Relaxed point defects in Ag2MgGeSe2S2 (C2)

Each is one defect in a periodic cell, named by the atoms that it adds and removes. Nearby atoms may have rearranged, and its site needn't be the most stable one. Unless it was free, the lattice is the bulk crystal's, which may come from another functional.

Ag in place of one S atom (Ag13Ge6Mg6S11Se12, charge -2, atomic moments summing to 0.6 μB), loosely relaxed in r2SCAN:
48
Lattice="4.231 -8.4767 5.1245 4.231 8.4767 5.1245 -4.7656 0 10.3024" pbc="T T T"
S 0.473 -1.506 1.891
Ag 1.617 -2.861 3.809
Se -0.3 1.423 4.116
Se 2.091 4.143 4.988
Mg 4.075 5.667 4.952
Mg 4.281 0.077 5.189
Ag 4.429 -3.292 5.745
Se 2.29 -1.419 5.982
Ag 0.257 0.336 6.448
S -1.727 -1.239 6.958
S 4.817 1.474 7.073
Ge 2.956 2.949 7.559
Ge -3.502 -0.056 7.683
Ge 3.031 8.321 7.681
Ag 5 -4.894 7.91
Ge 3.06 -2.907 7.912
S 1.259 1.454 8.413
S 1.193 -4.115 8.533
Ag -0.878 -2.732 8.752
Ag 5.767 -0.075 8.764
Ag -0.821 2.751 8.773
Se -2.715 1.095 9.601
Se 3.637 -1.352 9.681
Se 3.897 4.049 9.714
Mg 1.986 -5.591 10.293
Mg 1.682 0.097 10.346
Mg 2 5.575 10.334
Se 6.465 1.186 11.024
Se -0.159 -1.61 11.134
Se 0.011 4.016 11.064
Ag 4.829 -2.832 11.572
Ag 4.503 2.796 11.94
Ag -2.177 -0.145 12.065
S 2.557 -4.116 12.207
S 2.38 1.407 12.325
Ge 0.755 -2.953 12.853
Ge 0.641 2.688 12.938
S 5.554 -1.428 13.542
S -0.955 -4.261 13.602
S -1.11 1.497 13.6
Ag 3.533 0.007 14.074
Se 1.379 4.153 14.67
Se 1.46 -1.655 14.758
Mg -0.417 -5.942 15.528
Se 4.239 1.411 16.206
Ag 2.05 2.867 16.926
Ag 2.183 -3.236 17.234
S 3.172 -1.276 18.498

Ag in place of one Se atom (Ag13Ge6Mg6S12Se11, charge +1), loosely relaxed in r2SCAN:
48
Lattice="4.231 -8.4767 5.1245 4.231 8.4767 5.1245 -4.7656 0 10.3024" pbc="T T T"
S 0.516 -1.502 1.644
Ge -0.998 -0.051 2.638
Ag 1.543 -2.791 3.468
Ag 1.795 3.013 3.642
Ag 0.919 0.324 4.239
Mg 4.184 -5.709 5.095
Se 2.404 -1.581 5.772
Se 2.171 4.112 5.949
S -1.815 -1.234 6.957
Ag 0.448 -0.294 6.957
S 4.668 -4.284 7.095
S 4.805 1.545 7.077
Ge 3.012 -2.898 7.746
Ge 3.045 2.772 7.719
S 1.22 -4.147 8.247
S 1.301 1.512 8.403
Ag -0.822 -2.697 8.724
Ag 5.909 -0.007 8.751
Ag -0.846 2.796 8.817
Se 3.807 -1.533 9.479
Se 3.802 4.118 9.512
Se -2.822 1.233 9.556
Mg 1.848 5.66 10.25
Mg 1.846 0 10.285
Mg 1.155 -5.075 10.489
Se 6.557 1.201 11.027
Se -0.094 4.086 11.032
Se -0.092 -1.572 11.076
Ag 4.524 2.689 11.632
Ag 4.419 -2.634 11.831
Ag -2.199 -0.123 11.934
S 2.411 1.437 12.192
S 2.377 -4.071 12.279
Ge 0.696 2.727 12.794
Ge 0.655 8.456 12.83
Ge 0.641 -2.823 12.968
S -1.075 -4.149 13.541
S 5.65 -1.317 13.516
S -1.067 1.447 13.515
Ag 3.506 -0.13 13.81
Se 1.434 4.092 14.579
Se 1.455 -1.523 14.756
Mg -0.621 5.548 15.223
Mg -0.428 0.087 15.481
Se 4.116 1.26 16.095
Ag 2.001 -3.036 16.916
Ag 2.15 2.885 16.852
S 3.168 -1.37 18.476

Ag in place of one Se atom (Ag13Ge6Mg6S12Se11, charge -1), loosely relaxed in r2SCAN:
48
Lattice="4.231 -8.4767 5.1245 4.231 8.4767 5.1245 -4.7656 0 10.3024" pbc="T T T"
Ge -1.1 0.02 2.475
Ag 1.604 -2.456 3.555
Ag 1.977 2.965 3.896
Ag 0.595 0.541 4.193
Mg 4.212 -5.782 5.11
Se 2.106 -0.905 5.599
Se 2.174 4.152 6.094
S 4.665 6.992 6.678
S -1.814 -1.276 6.989
Ag 0.151 0.168 7.014
S 4.894 1.611 7.031
S 4.798 -4.739 7.217
Ge 3.02 -3.075 7.449
Ge 3.157 2.801 7.787
S 1.233 -4.335 8.442
Ag 5.722 -0.182 8.634
S 1.464 1.538 8.586
Ag -0.677 -2.719 8.71
Ag -0.784 2.694 8.894
Se 3.787 -1.727 9.427
Se -2.841 1.156 9.507
Se 3.969 4.191 9.527
Mg 1.977 5.699 10.176
Mg 2.023 -0.13 10.329
Mg 1.227 -5.217 10.613
Se 6.475 1.154 10.797
Se 0.042 4.157 10.983
Se -0.044 -1.576 11.123
Ag 4.621 2.763 11.694
Ag 4.308 -2.573 11.816
Ag -2.224 -0.157 11.894
S 2.529 1.426 12.182
S 2.352 -4.116 12.428
Ge 0.816 2.75 12.726
Ge 0.594 8.337 12.829
Ge 0.607 -2.832 13.034
S -0.928 1.491 13.328
S 5.61 -1.308 13.471
S -1.135 -4.105 13.633
Ag 3.402 -0.244 13.85
Se 1.446 4.137 14.546
Se 1.338 -1.552 14.879
Mg -0.667 5.512 15.2
Mg -0.502 0.247 15.386
Se 4.076 1.181 16.122
Ag 2.243 2.991 16.822
Ag 1.92 -3.269 16.902
S 3.093 -1.475 18.412

Ag in place of one Se atom (Ag13Ge6Mg6S12Se11, charge -3), relaxed in r2SCAN:
48
Lattice="4.231 -8.4767 5.1245 4.231 8.4767 5.1245 -4.7656 0 10.3024" pbc="T T T"
S 0.449 -1.489 1.603
Ge -1.084 0.067 2.454
Ag 1.661 -2.441 3.631
Ag 2.091 3.149 3.702
Ag 0.094 1.258 4.3
Mg 4.128 -5.725 5.071
Mg 4.038 0.197 5.078
Se 1.727 -0.611 5.426
Se 2.204 4.137 6.061
Ag -0.36 0.806 6.825
S 4.848 1.571 6.982
S 4.708 -4.598 7.146
S -1.786 -1.338 7.137
Ge 2.828 -3.027 7.502
Ge 3.131 2.775 7.796
S 1.291 -4.443 8.621
Ag 5.652 -0.182 8.628
S 1.514 1.431 8.553
Ag -0.707 -2.955 8.844
Ag -0.714 2.674 8.898
Se 3.811 -1.8 9.491
Se -2.906 1.214 9.51
Se 3.934 4.228 9.513
Mg 1.981 5.799 10.212
Mg 2.095 -0.125 10.345
Mg 2.185 -5.822 10.494
Se 6.399 1.201 10.763
Se -0.009 -1.511 11.044
Se 0.053 4.171 10.979
Ag 4.601 2.905 11.739
Ag -2.197 -0.185 11.765
Ag 4.3 -2.748 11.918
S 2.547 1.435 12.226
S 2.314 -4.205 12.409
Ge 0.8 2.734 12.731
Ge 0.61 8.322 12.819
Ge 0.605 -2.855 12.944
S -0.971 1.486 13.291
S 5.574 -1.27 13.467
S -1.196 -4.071 13.588
Ag 3.346 -0.193 14.04
Se 1.372 4.067 14.608
Se 1.206 -1.522 14.857
Mg -0.665 5.553 15.238
Se 4.183 1.259 16.166
Ag 1.928 -3.2 16.902
Ag 2.245 2.874 16.893
S 3.072 -1.448 18.454

Ag in place of one Se atom (Ag13Ge6Mg6S12Se11, charge -2, atomic moments summing to 0.5 μB), relaxed in r2SCAN:
48
Lattice="4.231 -8.4767 5.1245 4.231 8.4767 5.1245 -4.7656 0 10.3024" pbc="T T T"
S 0.425 -1.422 1.668
Ag 1.661 -2.447 3.656
Ag 2.054 3.149 3.728
Ag 0.181 1.127 4.307
Mg 4.142 -5.735 5.083
Mg 4.068 0.19 5.063
Se 1.765 -0.648 5.509
Se 2.195 4.161 6.066
Ag -0.265 0.655 6.91
S 4.848 1.579 6.97
S -1.791 -1.346 7.115
S 4.708 -4.595 7.155
Ge 2.857 -3.012 7.48
Ge 3.066 -8.4 7.611
Ge 3.145 2.799 7.78
S 1.306 -4.435 8.58
Ag 5.678 -0.163 8.597
S 1.496 1.498 8.563
Ag -0.697 -2.947 8.833
Ag -0.729 2.699 8.871
Se 3.794 -1.737 9.458
Se -2.884 1.213 9.5
Se 3.948 4.216 9.513
Mg 1.971 5.762 10.2
Mg 2.13 -5.793 10.447
Mg 2.06 -0.099 10.351
Se 6.406 1.188 10.774
Se 0.035 4.167 10.987
Se -0.024 -1.537 11.068
Ag 4.59 2.863 11.736
Ag -2.198 -0.171 11.767
Ag 4.277 -2.687 11.859
S 2.517 1.449 12.234
S 2.328 -4.196 12.369
Ge 0.78 2.757 12.753
Ge 0.611 8.32 12.822
Ge 0.596 -2.886 12.934
S -0.989 1.502 13.306
S 5.546 -1.286 13.471
S -1.193 -4.09 13.576
Ag 3.33 -0.183 14.018
Se 1.373 4.097 14.617
Se 1.224 -1.561 14.822
Mg -0.654 5.603 15.281
Se 4.211 1.244 16.147
Ag 1.929 -3.208 16.901
Ag 2.257 2.859 16.871
S 3.079 -1.444 18.456

Ag in place of one Mg atom (Ag13Ge6Mg5S12Se12, charge -1), relaxed in r2SCAN:
48
Lattice="4.231 -8.4767 5.1245 4.231 8.4767 5.1245 -4.7656 0 10.3024" pbc="T T T"
S 0.519 -1.336 1.916
Ag 1.634 -2.773 3.642
Ag 1.615 2.881 3.68
Se -0.437 1.278 4.36
Se 2.297 -1.556 5.925
Se 2.295 4.117 5.927
Ag 0.252 0.008 6.593
S -1.815 -1.381 7.03
S 4.801 1.473 7.027
S 4.789 -4.139 7.08
Ge 3.077 -2.906 7.731
Ge 3.076 2.746 7.701
Ge 2.997 8.396 7.694
S 1.339 1.481 8.345
S 1.323 -4.171 8.373
Ag -0.75 -2.802 8.807
Ag 5.863 0.009 8.8
Ag -0.75 2.82 8.79
Se 3.798 -1.513 9.524
Se -2.745 1.239 9.492
Se 3.823 4.101 9.5
Mg 1.853 -5.656 10.274
Mg 1.853 0.025 10.275
Mg 1.846 5.612 10.274
Se -0.089 -1.514 11.028
Se 6.447 1.24 11.056
Se -0.13 4.101 11.053
Ag 4.449 -2.805 11.75
Ag -2.151 0.009 11.751
Ag 4.469 2.831 11.761
S 2.379 -4.177 12.183
S 2.371 1.49 12.198
Ge 0.626 -2.908 12.823
Ge 0.63 2.749 12.849
Ge 0.71 8.393 12.854
S -1.09 -4.136 13.468
S 5.523 -1.38 13.518
S -1.093 1.474 13.523
Ag 3.454 0.01 13.94
Se 1.41 -1.554 14.626
Se 1.405 4.117 14.627
Ag -0.53 -5.683 15.423
Mg -0.53 -0.017 15.425
Mg -0.532 5.674 15.427
Se 4.145 1.27 16.181
Ag 2.06 -2.771 16.92
Ag 2.105 2.868 16.867
S 3.19 -1.339 18.635

Mg in place of one S atom (Ag12Ge6Mg7S11Se12, charge +2), loosely relaxed in r2SCAN:
48
Lattice="4.231 -8.4767 5.1245 4.231 8.4767 5.1245 -4.7656 0 10.3024" pbc="T T T"
S 0.492 -1.318 1.928
Ag 1.429 -2.615 3.849
Se -0.541 1.586 4.152
Ag 1.859 2.422 4.289
Mg 4.104 0.148 5.172
Mg 4.178 5.678 5.15
Mg 4.065 -3.172 5.397
Se 2.25 -1.453 6.04
Se 2.262 4.188 6.092
Ag 0.247 0.432 6.324
S -1.638 -1.286 6.919
S 4.816 1.476 7.103
Ge -3.382 -0.194 7.719
Ge 3.175 -3.196 7.846
Ge 3.086 2.757 7.801
S 1.403 1.385 8.355
S 1.199 -4.121 8.482
Ag -0.725 2.633 8.691
Ag -0.745 -2.615 8.788
Ag 5.721 -0.034 8.93
Se -2.789 1.217 9.505
Se 3.773 -1.63 9.581
Se 3.914 4.012 9.615
Mg 1.986 5.621 10.219
Mg 1.72 -5.582 10.347
Mg 1.904 -0.026 10.331
Se 0.072 3.961 10.922
Se 6.485 1.418 10.999
Se -0.113 -1.511 11.109
Ag -2.21 -0.013 11.76
Ag 4.448 -2.656 11.886
Ag 4.391 2.806 11.969
S 2.439 -4.174 12.253
S 2.391 1.369 12.335
Ge 7.248 0.003 12.744
Ge 0.691 -2.935 12.779
Ge 0.709 2.753 12.866
S -1.022 1.444 13.441
S -1.122 -4.151 13.521
S 5.556 -1.229 13.587
Mg -0.984 -6.626 14.093
Ag 3.491 0.091 14.158
Se 1.406 4.264 14.559
Se 1.227 -1.663 14.789
Se 4.058 1.337 16.411
Ag 2.773 -2.604 16.641
Ag 1.866 3.017 16.756
S 3.19 -1.273 18.658

Mg in place of one S atom (Ag12Ge6Mg7S11Se12, charge -2), relaxed in r2SCAN:
48
Lattice="4.231 -8.4767 5.1245 4.231 8.4767 5.1245 -4.7656 0 10.3024" pbc="T T T"
S 0.569 -1.33 1.98
Ge -1.167 -0.039 2.645
Ag 1.419 -2.744 3.887
Se -0.261 1.539 4.207
Mg 4.081 -3.184 5.288
Se 2.449 4.032 5.764
Se 2.378 -1.454 6.089
Ag 0.238 0.266 6.482
S -1.737 -1.289 6.839
S 4.81 1.438 7.186
Ag 4.698 -5.015 7.563
Ge 3.082 2.796 7.672
Ge 3.154 -2.985 8.112
S 1.311 1.576 8.315
S 1.14 -4.055 8.569
Ag -0.763 -2.42 8.818
Ag -0.973 2.796 8.761
Ag 5.992 -0.19 8.851
Se -2.624 0.915 9.531
Se 3.716 4.018 9.608
Se 3.743 -1.274 9.731
Mg 1.841 5.627 10.222
Mg 1.971 -5.551 10.337
Mg 1.838 0.29 10.343
Se -0.023 -1.248 11.004
Se 6.545 1.232 11.074
Se 0.053 3.999 11.082
Ag 4.888 -2.73 11.628
Ag 4.58 2.818 11.939
S 2.784 -4.083 12.086
Ag -2.02 -0.054 12.198
S 2.454 1.496 12.41
Ge 0.629 -3.127 12.602
Ge 0.708 8.308 12.776
Ge 0.7 2.762 13.01
S 5.534 -1.271 13.562
S -1.089 1.663 13.73
S -1.638 -4.656 13.979
Ag 3.4 -0.003 14.228
Se 1.328 -1.688 14.741
Se 1.535 4.261 14.666
Mg -0.302 -6.089 15.367
Mg -0.483 5.744 15.393
Mg -0.434 0.113 15.498
Ag 1.754 -4.129 16.138
Se 4.218 1.429 16.292
Ag 1.971 2.933 16.842
S 3.223 -1.496 18.423

Mg in place of one Se atom (Ag12Ge6Mg7S12Se11, charge +2), relaxed in r2SCAN:
48
Lattice="4.231 -8.4767 5.1245 4.231 8.4767 5.1245 -4.7656 0 10.3024" pbc="T T T"
S 0.619 -1.343 1.898
Ge -1.204 0.105 2.786
Ag 1.452 -3.021 3.546
Ag 1.903 3.135 3.694
Mg 1.275 0.077 3.806
Mg 4.131 -5.733 5.189
Se 2.419 -1.543 5.717
Se 2.295 4.242 5.986
S -1.874 -1.063 6.783
Ag 0.451 -0.261 6.797
S 4.81 1.618 7.125
S 4.635 -4.286 7.161
Ge 2.96 -2.908 7.762
Ge 3.016 2.803 7.752
S 1.162 -4.163 8.202
Ag -0.878 -2.741 8.246
S 1.278 1.49 8.341
Ag 5.871 -0.086 8.669
Ag -0.767 2.83 8.829
Se 3.754 -1.515 9.461
Se -2.835 1.328 9.53
Se 3.661 4.095 9.623
Mg 1.734 -0.051 10.244
Mg 1.697 5.696 10.227
Mg 0.784 -4.67 10.588
Se -0.036 -1.875 11.027
Se 6.485 1.141 11.008
Se -0.227 4.098 11.097
Ag -1.947 -0.167 11.501
Ag 4.424 2.546 11.696
Ag 4.35 -2.73 11.75
S 2.244 1.369 12.19
S 2.353 -4.103 12.349
Ge 0.612 -8.389 12.809
Ge 0.616 2.738 12.816
Ge 0.693 -2.817 13.126
S 5.529 -1.321 13.44
S -1.201 1.326 13.525
S -1.049 -4.132 13.675
Ag 3.568 0.115 13.913
Se 1.48 4.124 14.548
Se 1.535 -1.45 14.833
Mg -0.447 5.702 15.401
Mg -0.362 0.118 15.559
Se 3.998 1.433 16.165
Ag 2.039 3.102 16.948
Ag 1.925 -2.931 17.045
S 3.233 -1.341 18.581

Mg in place of one Se atom (Ag12Ge6Mg7S12Se11, charge -2), loosely relaxed in r2SCAN:
48
Lattice="4.231 -8.4767 5.1245 4.231 8.4767 5.1245 -4.7656 0 10.3024" pbc="T T T"
S 0.445 -1.483 1.65
Ge -1.105 0.04 2.468
Ag 1.555 -2.509 3.709
Ag 2.584 3.295 3.686
Mg 0.297 1.653 4.082
Mg 4.134 -5.772 5.145
Mg 4.045 0.216 5.128
Se 1.634 -0.364 5.166
Se 2.179 4.138 6.06
Ag -0.469 0.954 6.465
S 4.84 1.595 7.018
S -1.765 -1.261 7.088
S 4.733 -4.856 7.379
Ge 2.883 -3.121 7.532
Ge 3.086 2.75 7.811
S 1.474 1.349 8.453
S 1.277 -4.417 8.634
Ag 5.663 -0.233 8.578
Ag -0.723 -2.891 8.751
Ag -0.68 2.606 8.814
Se 3.795 -1.813 9.468
Se -2.9 1.226 9.496
Se 3.87 4.171 9.562
Mg 1.944 5.786 10.241
Mg 2.044 -0.147 10.319
Mg 1.967 -5.724 10.639
Se 6.41 1.132 10.751
Se 0.035 4.112 10.974
Se -0.028 -1.581 11.095
Ag -2.2 -0.199 11.694
Ag 4.673 2.836 11.769
Ag 4.265 -2.682 11.907
S 2.603 1.384 12.197
S 2.287 -4.128 12.508
Ge 0.878 2.702 12.71
Ge 0.595 8.32 12.826
Ge 0.555 -2.838 13.04
S -0.844 1.39 13.254
S 5.574 -1.275 13.488
S -1.219 -4.063 13.706
Ag 3.321 -0.234 14.053
Se 1.416 4.063 14.589
Se 1.184 -1.554 14.962
Mg -0.625 5.575 15.274
Se 4.065 1.245 16.203
Ag 1.889 -3.308 16.915
Ag 2.206 2.958 16.957
S 3.085 -1.499 18.449

Mg in place of one Se atom (Ag12Ge6Mg7S12Se11, charge +1, atomic moments summing to 0.6 μB), relaxed in r2SCAN:
48
Lattice="4.231 -8.4767 5.1245 4.231 8.4767 5.1245 -4.7656 0 10.3024" pbc="T T T"
S 0.615 -1.342 1.831
Ag 1.48 -2.978 3.55
Mg 1.282 0.137 3.697
Ag 1.953 3.059 3.785
Mg 4.166 -5.764 5.193
Se 2.244 -1.258 5.591
Se 2.293 4.23 6.024
S -1.899 -1.063 6.791
Ag 0.32 -0.08 6.838
S 4.827 1.613 7.117
S 4.659 -4.501 7.246
Ge 2.948 -2.987 7.67
Ge 3.024 -8.35 7.839
Ge 3.044 2.793 7.777
Ag -0.832 -2.724 8.212
S 1.119 -4.234 8.3
S 1.307 1.518 8.432
Ag 5.804 -0.156 8.657
Ag -0.744 2.876 8.895
Se 3.749 -1.595 9.456
Se -2.819 1.314 9.5
Se 3.707 4.11 9.624
Mg 1.743 5.713 10.198
Mg 1.816 -0.096 10.262
Mg 0.755 -4.696 10.645
Se 6.479 1.14 10.931
Se -0.008 -1.87 11.059
Se -0.173 4.162 11.109
Ag -1.95 -0.181 11.461
Ag 4.481 2.585 11.729
Ag 4.336 -2.719 11.75
S 2.306 1.372 12.177
S 2.345 -4.102 12.392
Ge 0.674 2.75 12.793
Ge 0.69 -2.803 13.161
S 5.545 -1.315 13.417
S -1.097 1.362 13.431
S -1.045 -4.129 13.707
Ag 3.53 0.04 13.929
Se 1.484 4.148 14.545
Se 1.492 -1.467 14.911
Mg -0.469 5.688 15.377
Mg -0.428 0.161 15.512
Se 3.975 1.409 16.164
Ag 2.04 3.142 16.942
Ag 1.852 -3.024 17.097
Ge 4.81 0.065 17.93
S 3.199 -1.364 18.558

Mg in place of one Se atom (Ag12Ge6Mg7S12Se11, charge -1, atomic moments summing to 0.4 μB), relaxed in r2SCAN:
48
Lattice="4.231 -8.4767 5.1245 4.231 8.4767 5.1245 -4.7656 0 10.3024" pbc="T T T"
S 0.438 -1.428 1.719
Ag 1.514 -2.572 3.746
Ag 2.61 3.349 3.7
Mg 0.421 1.597 3.949
Se 1.635 -0.342 5.136
Mg 4.066 0.233 5.128
Mg 4.141 -5.789 5.154
Se 2.162 4.156 6.079
Ag -0.366 0.838 6.51
S 4.844 1.604 7.02
S -1.759 -1.263 7.078
S 4.74 -4.849 7.386
Ge 2.898 -3.117 7.518
Ge 3.052 -8.428 7.624
Ge 3.094 2.763 7.808
S 1.458 1.369 8.438
Ag 5.687 -0.238 8.546
S 1.295 -4.428 8.618
Ag -0.71 -2.894 8.76
Ag -0.667 2.624 8.785
Se 3.776 -1.771 9.437
Se -2.876 1.231 9.485
Se 3.853 4.143 9.592
Mg 1.929 5.765 10.239
Mg 2.007 -0.139 10.328
Mg 1.856 -5.663 10.652
Se 6.413 1.107 10.751
Se 0.021 4.108 10.973
Se -0.051 -1.595 11.118
Ag -2.207 -0.162 11.699
Ag 4.685 2.782 11.79
Ag 4.259 -2.63 11.853
S 2.583 1.389 12.196
S 2.31 -4.115 12.496
Ge 0.87 2.717 12.718
Ge 0.599 8.304 12.845
Ge 0.534 -2.864 13.041
S -0.858 1.412 13.267
S 5.543 -1.286 13.496
S -1.227 -4.089 13.707
Ag 3.291 -0.231 14.028
Se 1.418 4.083 14.594
Se 1.18 -1.575 14.944
Mg -0.61 5.615 15.333
Se 4.089 1.211 16.194
Ag 1.898 -3.3 16.906
Ag 2.226 2.944 16.933
S 3.096 -1.51 18.468

Mg in place of one Ag atom (Ag11Ge6Mg7S12Se12, charge +1), loosely relaxed in r2SCAN:
48
Lattice="4.231 -8.4767 5.1245 4.231 8.4767 5.1245 -4.7656 0 10.3024" pbc="T T T"
S 0.63 -1.298 1.88
Ag 1.6 -2.803 3.659
Ag 1.64 2.841 3.667
Se -0.414 1.288 4.362
Mg 4.2 -5.616 5.132
Mg 4.212 -0.011 5.146
Se 2.266 -1.556 5.91
Se 2.274 4.116 5.902
Ag 0.239 0.026 6.607
S 4.766 -4.177 7.047
S 4.766 1.482 7.025
S -1.827 -1.347 7.08
Ge 3.03 -2.912 7.708
Ge 3.036 2.749 7.69
Ge 3.054 8.435 7.688
S 1.297 -4.177 8.375
S 1.298 1.493 8.353
Ag -0.815 -2.865 8.8
Ag 5.835 0.013 8.767
Ag -0.756 2.876 8.821
Se 3.797 -1.553 9.494
Se 3.804 4.105 9.483
Se -2.804 1.285 9.561
Mg 1.87 0.014 10.239
Mg 1.852 -5.645 10.285
Mg 1.865 5.656 10.276
Se -0.13 -1.539 11.044
Se 6.502 1.28 11.016
Se -0.112 4.117 11.068
Ag 4.453 -2.807 11.748
Mg -2.098 -0.022 11.66
Ag 4.458 2.855 11.739
S 2.371 -4.154 12.202
S 2.393 1.452 12.184
Ge 0.66 2.717 12.812
Ge 0.654 -2.894 12.89
Ge 0.66 8.367 12.861
S -1.119 1.396 13.428
S -1.086 -4.158 13.507
S 5.591 -1.35 13.465
Ag 3.515 0.013 13.937
Se 1.383 4.039 14.64
Se 1.424 -1.518 14.65
Mg -0.533 5.628 15.418
Se 4.145 1.267 16.212
Ag 2.059 -2.798 16.905
Ag 2.097 2.817 16.905
S 3.157 -1.35 18.654

Ge in place of one Se atom (Ag12Ge7Mg6S12Se11, charge -2), relaxed in r2SCAN:
48
Lattice="4.231 -8.4767 5.1245 4.231 8.4767 5.1245 -4.7656 0 10.3024" pbc="T T T"
Ge -1.101 -0.128 2.634
Ag 1.68 2.826 3.144
Ag 1.764 -2.534 3.522
Ge 0.163 1.222 4.303
Mg 3.923 0.207 5.043
Mg 4.036 5.469 4.986
Mg 4.184 -5.616 5.184
Se 1.53 -0.668 5.31
Se 2.218 3.826 5.867
Ag -0.461 0.788 6.731
S 4.64 6.952 6.774
S 4.779 -4.024 6.895
S 4.773 1.418 7.056
S -1.793 -1.365 7.228
Ge 2.82 -2.806 7.578
Ge 3.074 2.709 7.776
S 1.407 1.384 8.504
S 1.47 -4.466 8.634
Ag -0.623 -3.094 8.825
Ag 5.743 -0.022 8.93
Ag -0.728 2.701 8.891
Se 3.952 4.161 9.462
Se 3.815 -1.66 9.593
Se -2.886 1.26 9.562
Mg 2.035 5.74 10.293
Mg 2.003 -0.083 10.391
Mg 2.083 -5.795 10.601
Se -0.063 -1.575 11.035
Se 0.092 4.158 10.987
Se 6.529 1.275 11.091
Ag 4.59 -2.952 11.744
Ag -2.224 -0.192 11.756
Ag 4.561 3.019 11.779
S 2.556 1.487 12.218
S 2.387 -4.119 12.416
Ge 0.796 2.749 12.773
Ge 0.617 -2.855 12.918
Ge 0.61 8.312 12.921
S -0.982 1.523 13.275
S -1.134 -4.144 13.523
S 5.545 -1.419 13.5
Ag 3.46 -0.096 14.019
Se 1.379 4.076 14.647
Se 1.197 -1.389 14.691
Se 4.172 1.23 16.246
Ag 2.187 -2.844 16.732
Ag 2.1 2.77 16.908
S 3.055 -1.394 18.59

Ge in place of one Se atom (Ag12Ge7Mg6S12Se11, charge -1, atomic moments summing to 0.6 μB), relaxed in r2SCAN:
48
Lattice="4.231 -8.4767 5.1245 4.231 8.4767 5.1245 -4.7656 0 10.3024" pbc="T T T"
S 0.454 -1.492 1.611
Ge -1.063 -0.095 2.531
Ag 1.711 -2.57 3.504
Ag 1.825 2.942 3.506
Ge 0.125 1.173 4.341
Mg 4.056 5.532 4.93
Mg 4.015 0.179 5.032
Mg 4.169 -5.67 5.135
Se 1.58 -0.632 5.244
Se 2.185 4.012 5.951
Ag -0.403 0.735 6.807
S 4.797 1.473 7.008
S 4.688 -4.285 7.061
S -1.794 -1.351 7.172
Ge 2.846 -2.816 7.568
Ge 3.095 2.737 7.746
S 1.432 1.413 8.488
S 1.404 -4.379 8.595
Ag -0.706 -3.028 8.803
Ag 5.753 -0.024 8.839
Ag -0.714 2.692 8.914
Se -2.885 1.246 9.525
Se 3.944 4.156 9.462
Se 3.843 -1.666 9.558
Mg 2.018 5.732 10.257
Mg 2.027 -0.083 10.37
Mg 2.068 -5.716 10.537
Se -0.013 -1.591 11.049
Se 6.482 1.266 11.031
Se 0.067 4.163 11
Ag -2.165 -0.206 11.697
Ag 4.538 3.002 11.783
Ag 4.456 -2.788 11.857
S 2.542 1.468 12.226
S 2.396 -4.149 12.42
Ge 0.787 2.74 12.767
Ge 0.622 -2.879 12.934
Ge 0.606 8.325 12.866
S -0.983 1.484 13.274
S -1.143 -4.138 13.54
S 5.597 -1.302 13.526
Ag 3.367 -0.143 14.024
Se 1.359 4.07 14.639
Se 1.221 -1.518 14.79
Se 4.218 1.247 16.178
Ag 2.044 -3.118 16.879
Ag 2.177 2.788 16.885
S 3.048 -1.392 18.499

Ge in place of one Ag atom (Ag11Ge7Mg6S12Se12, charge +3), relaxed in r2SCAN:
48
Lattice="4.231 -8.4767 5.1245 4.231 8.4767 5.1245 -4.7656 0 10.3024" pbc="T T T"
S 0.873 -1.232 1.928
Ag 1.619 -2.927 3.644
Ag 1.622 2.899 3.768
Se -0.387 1.315 4.432
Mg 4.087 -0.08 5.128
Mg 4.235 -5.567 5.26
Se 2.2 -1.641 5.9
Se 2.331 4.211 5.897
Ag 0.276 -0.019 6.632
S 4.692 1.435 6.964
S 4.777 -4.106 7.127
S -1.778 -1.388 7.113
Ge 3.076 -8.38 7.717
Ge 2.973 -2.916 7.739
Ge 3.027 2.768 7.653
S 1.215 1.599 8.275
S 1.254 -4.222 8.386
Ag 5.752 -0.037 8.718
Ag -0.9 -3.017 8.777
Ag -0.71 3.136 8.816
Se 3.696 -1.531 9.521
Se 3.822 4.067 9.474
Se -2.645 1.278 9.628
Mg 1.816 0.101 10.108
Mg 1.838 -5.651 10.301
Mg 1.921 5.656 10.268
Se -0.271 -1.555 10.991
Se 6.558 1.271 10.961
Se -0.16 4.242 11.104
Ge -2.051 -0.027 11.588
Ag 4.468 -2.764 11.747
Ag 4.474 2.791 11.717
S 2.366 1.386 12.128
S 2.329 -4.066 12.169
Ge 0.689 2.727 12.685
Ge 0.683 8.272 12.847
Ge 0.621 -2.907 13.005
S -1.281 1.352 13.269
S 5.715 -1.345 13.43
S -1.059 -4.258 13.535
Ag 3.612 -0.009 13.894
Se 1.414 -1.431 14.642
Se 1.354 3.843 14.649
Mg -0.403 5.588 15.411
Se 4.172 1.224 16.259
Ag 1.985 -2.62 16.961
Ag 2.078 2.689 16.978
S 3.18 -1.329 18.761

Ge in place of one Ag atom (Ag11Ge7Mg6S12Se12, charge +1), loosely relaxed in r2SCAN:
48
Lattice="4.231 -8.4767 5.1245 4.231 8.4767 5.1245 -4.7656 0 10.3024" pbc="T T T"
S 0.382 -1.532 1.812
Ag 1.595 -2.757 3.64
Ag 1.668 2.688 3.561
Se -0.417 1.208 4.285
Mg 4.113 5.521 4.982
Mg 4.224 -5.642 5.154
Mg 4.272 0.018 5.174
Se 2.197 3.996 5.842
Se 2.302 -1.532 5.895
Ag 0.265 0.051 6.588
S -1.816 -1.323 7.023
S 4.789 1.514 7.05
S 4.775 -4.189 7.062
Ge 2.965 8.343 7.642
Ge 3.044 -2.897 7.701
Ge 3.025 2.746 7.687
S 1.31 -4.147 8.383
S 1.291 1.487 8.37
Ag -0.71 -2.711 8.782
Ag 5.788 -0.005 8.78
Ag -0.77 2.876 8.865
Se 3.766 -1.551 9.516
Se 3.788 4.122 9.464
Se -2.775 1.203 9.608
Mg 1.849 5.667 10.243
Mg 1.891 -5.663 10.258
Mg 1.873 0.073 10.29
Se 6.506 1.263 10.993
Se -0.162 -1.478 11.092
Se -0.069 4.132 11.093
Ag 4.451 -2.887 11.725
Ag 4.549 2.915 11.704
Ge -2.253 -0.051 11.892
S 2.339 -4.181 12.214
S 2.493 1.522 12.196
Ge 0.663 8.35 12.844
Ge 0.634 -2.902 12.91
Ge 0.801 2.816 12.863
S -1.099 -4.164 13.539
S 5.465 -1.367 13.455
S -0.908 1.508 13.51
Ag 3.465 0.065 13.986
Se 1.435 -1.538 14.66
Se 1.486 4.197 14.653
Se 4.158 1.307 16.235
Ag 2.067 -2.833 16.9
Ag 2.09 2.871 16.865
S 3.125 -1.328 18.613
